Relaxed surfaces of Ag6Au7 (R-3m)

Miller indices refer to the conventional cell with roughly a = 5.4 Å, c = 29.2 Å. A slab's termination, or an adsorbate's site, needn't be the most stable one. Unless it was free, the lattice is the bulk crystal's, which may come from another functional.

A (0001) slab (Ag6Au7), relaxed in RPBE with the first 7 atoms held:
13
Lattice="5.5983 0 0 -2.7991 4.8482 0 0 0 21.9322" pbc="T T F"
Au 1.4 0.808 5.99
Au 4.198 0.808 5.99
Au 2.799 3.231 5.99
Ag 0 3.232 6.83
Ag 0 0 8.394
Ag 2.799 1.616 8.412
Ag 0 3.232 9.826
Au 1.403 0.81 10.852
Au 4.195 0.81 10.852
Au 2.799 3.228 10.852
Ag 0 3.232 12.765
Au 0 0 13.254
Ag 2.799 1.616 13.308

A (0001) slab with OH added as an adsorbate (Ag6Au7HO), relaxed in RPBE with the first 7 atoms held:
15
Lattice="5.5983 0 0 -2.7991 4.8482 0 0 0 21.9322" pbc="T T F"
Au 1.4 0.808 5.99
Au 4.198 0.808 5.99
Au 2.799 3.231 5.99
Ag 0 3.232 6.83
Ag 0 0 8.394
Ag 2.799 1.616 8.412
Ag 0 3.232 9.826
Au 4.205 0.842 10.843
Au 1.406 0.787 10.856
Au 2.768 3.236 10.875
Ag -0.336 3.062 12.777
Au 0.11 0.076 13.268
Ag 2.61 1.634 13.323
O 0.862 4.544 14.306
H 0.872 4.41 15.27

A (0001) slab with OH added as an adsorbate (Ag6Au7HO), relaxed in RPBE with the first 7 atoms held:
15
Lattice="5.5983 0 0 -2.7991 4.8482 0 0 0 21.9322" pbc="T T F"
Au 1.4 0.808 5.99
Au 4.198 0.808 5.99
Au 2.799 3.231 5.99
Ag 0 3.232 6.83
Ag 0 0 8.394
Ag 2.799 1.616 8.412
Ag 0 3.232 9.826
Au 2.799 3.232 10.849
Au 1.401 0.804 10.854
Au 4.197 0.804 10.854
Ag 0 3.711 12.802
Ag 2.799 1.803 13.304
Au 2.799 4.663 13.288
O 0 1.847 14.266
H 0 1.891 15.237

A (0001) slab with OH added as an adsorbate (Ag6Au7HO), relaxed in RPBE with the first 7 atoms held:
15
Lattice="5.5983 0 0 -2.7991 4.8482 0 0 0 21.9322" pbc="T T F"
Au 1.4 0.808 5.99
Au 4.198 0.808 5.99
Au 2.799 3.231 5.99
Ag 0 3.232 6.83
Ag 0 0 8.394
Ag 2.799 1.616 8.412
Ag 0 3.232 9.826
Au 1.399 0.808 10.827
Au 4.192 0.805 10.866
Au 2.793 3.228 10.866
Ag 0.33 3.422 12.789
Au 0.092 0.053 13.215
Ag 2.637 1.523 13.359
O -1.181 2.55 14.308
H -1.055 2.623 15.269

A (0001) slab (Ag6Au7), relaxed in RPBE with the first 7 atoms held:
13
Lattice="5.5983 0 0 -2.7991 4.8482 0 0 0 21.9322" pbc="T T F"
Au 1.4 0.808 5.99
Au 4.198 0.808 5.99
Au 2.799 3.231 5.99
Ag 0 3.232 6.83
Ag 0 0 8.394
Ag 2.799 1.616 8.412
Ag 0 3.232 9.826
Au 1.399 0.819 10.831
Au 4.191 0.795 10.837
Au 2.79 3.235 10.853
Ag -0.018 2.319 12.961
Ag 2.778 1.699 13.37
Au -1.879 4.401 13.369
